Relaxed structures: CdSe0.125Te0.875/Cd0.8125Mg0.1875Te on MgTe(110)

Each layer is strained to the substrate's lattice, and an alloy is one quasirandom cell.

Bulk Cd0.8125Mg0.1875Te, strained in its (110) plane (13 Cd, 3 Mg and 16 Te atoms), relaxed in r2SCAN+rVV10:
32
Lattice="9.1245 0 0 0 12.904 0 0 0 9.2947" pbc="T T T"
Cd 4.563 0.032 1.147
Te 6.841 4.8 1.146
Cd 0.001 0.02 1.161
Te 2.287 4.824 1.159
Cd 4.571 6.471 1.155
Cd 9.119 6.459 1.163
Te 2.285 11.281 1.162
Te 6.841 11.279 1.161
Te 4.562 1.582 3.505
Te 9.122 1.609 3.491
Cd 2.288 3.242 3.492
Cd 6.834 3.252 3.505
Te 4.563 8.028 3.506
Te 9.121 8.05 3.491
Cd 2.285 9.69 3.492
Cd 6.837 9.692 3.49
Cd 0 0.015 5.819
Mg 4.562 0.006 5.796
Te 2.302 4.849 5.81
Mg 4.563 6.452 5.797
Cd 9.109 6.451 5.816
Te 2.304 11.302 5.81
Te 6.819 11.301 5.808
Te 6.809 4.822 5.852
Te 4.597 1.594 8.091
Te 9.107 1.628 8.136
Cd 2.3 3.23 8.125
Mg 6.842 3.228 8.143
Te 4.561 8.027 8.097
Te 9.123 8.058 8.135
Cd 2.29 9.692 8.129
Cd 6.832 9.692 8.127

A superlattice of the two layers (58 Cd, 6 Mg, 4 Se and 60 Te atoms), relaxed in r2SCAN:
128
Lattice="9.1245 0 0 0 12.904 0 0 0 36.9751" pbc="T T T"
Cd 4.559 0.032 1.14
Te 6.858 4.762 1.107
Cd 4.566 6.408 1.139
Cd 9.121 6.44 1.113
Te 2.258 11.326 1.143
Te 2.266 4.782 1.185
Te 6.866 11.318 1.182
Cd 0.003 0.119 1.261
Te 4.542 1.647 3.449
Cd 6.939 3.146 3.432
Te 0.016 8.011 3.446
Cd 2.283 9.676 3.421
Se 0.024 1.642 3.471
Te 4.548 8.01 3.451
Cd 6.842 9.642 3.452
Cd 2.191 3.228 3.552
Cd 9.122 0.088 5.648
Cd 4.565 0 5.728
Se 2.267 4.801 5.729
Te 6.855 4.81 5.708
Cd 4.466 6.339 5.729
Cd 0.094 6.36 5.736
Te 2.258 11.304 5.716
Te 6.866 11.301 5.726
Cd 2.271 3.309 7.947
Te 0.02 1.618 8.025
Te 4.539 1.63 8.022
Cd 6.849 3.227 8.03
Te 0.012 8.027 8.014
Te 4.547 8.025 8.015
Cd 2.272 9.701 8.037
Cd 6.849 9.677 8.033
Cd 4.554 0.028 10.346
Cd 4.554 6.423 10.343
Cd 0.005 6.45 10.338
Cd 0.007 0.11 10.43
Te 2.266 4.787 10.356
Te 6.856 4.797 10.362
Te 2.258 11.312 10.351
Te 6.864 11.31 10.352
Se 0.024 1.638 12.637
Cd 6.94 3.141 12.65
Cd 2.284 9.677 12.638
Cd 6.84 9.654 12.644
Te 4.544 1.641 12.658
Cd 2.192 3.223 12.722
Te 0.013 8.023 12.666
Te 4.549 8.016 12.659
Cd 0 0.097 14.822
Cd 4.566 0.005 14.943
Se 2.265 4.793 14.903
Te 6.858 4.803 14.929
Cd 4.466 6.325 14.922
Cd 0.096 6.358 14.946
Te 2.257 11.312 14.928
Te 6.87 11.309 14.92
Cd 2.274 3.323 17.136
Te 0.024 1.627 17.195
Te 4.537 1.638 17.24
Te 0.017 8.017 17.229
Te 4.547 8.022 17.193
Cd 2.275 9.693 17.238
Cd 6.851 9.659 17.21
Cd 6.849 3.235 17.261
Cd 0.003 0.023 19.529
Te 2.287 4.831 19.525
Te 6.84 11.276 19.528
Cd 4.558 0.032 19.553
Te 6.838 4.835 19.586
Cd 0.003 6.468 19.578
Cd 4.56 6.489 19.558
Te 2.284 11.277 19.568
Te 4.562 1.577 21.913
Te 9.121 1.61 21.865
Cd 2.291 3.242 21.861
Cd 6.83 3.25 21.912
Te 4.565 8.038 21.917
Te 9.119 8.068 21.896
Cd 2.288 9.697 21.903
Cd 6.833 9.709 21.88
Mg 4.561 0.021 24.209
Cd 9.123 0.025 24.205
Te 2.309 4.853 24.185
Mg 4.568 6.459 24.199
Cd 9.112 6.452 24.207
Te 2.308 11.319 24.213
Te 6.812 11.316 24.2
Te 6.808 4.83 24.252
Te 4.6 1.608 26.489
Te 9.101 1.639 26.523
Cd 2.299 3.238 26.507
Mg 6.84 3.238 26.529
Te 4.562 8.031 26.492
Te -0.001 8.063 26.523
Cd 2.29 9.696 26.521
Cd 6.833 9.697 26.514
Cd 0.001 0.03 28.846
Cd 4.564 0.038 28.834
Te 2.288 4.824 28.843
Te 6.842 4.8 28.824
Cd 4.573 6.472 28.843
Cd 9.119 6.458 28.842
Te 2.285 11.289 28.847
Te 6.842 11.284 28.845
Te 4.563 1.584 31.192
Te 9.124 1.612 31.188
Cd 2.291 3.249 31.183
Cd 6.834 3.254 31.184
Te 4.564 8.03 31.196
Te 9.122 8.056 31.165
Cd 2.288 9.694 31.174
Cd 6.836 9.697 31.177
Mg 4.561 0.017 33.482
Cd 9.122 0.015 33.519
Te 6.806 4.838 33.52
Te 2.312 4.862 33.502
Mg 4.568 6.473 33.495
Cd 9.112 6.456 33.487
Te 2.311 11.312 33.488
Te 6.81 11.309 33.494
Te 4.601 1.598 35.76
Te 9.097 1.63 35.841
Cd 2.297 3.222 35.806
Mg 6.84 3.229 35.785
Te 4.564 8.035 35.8
Te 9.121 8.075 35.796
Cd 2.289 9.706 35.808
Cd 6.833 9.716 35.826
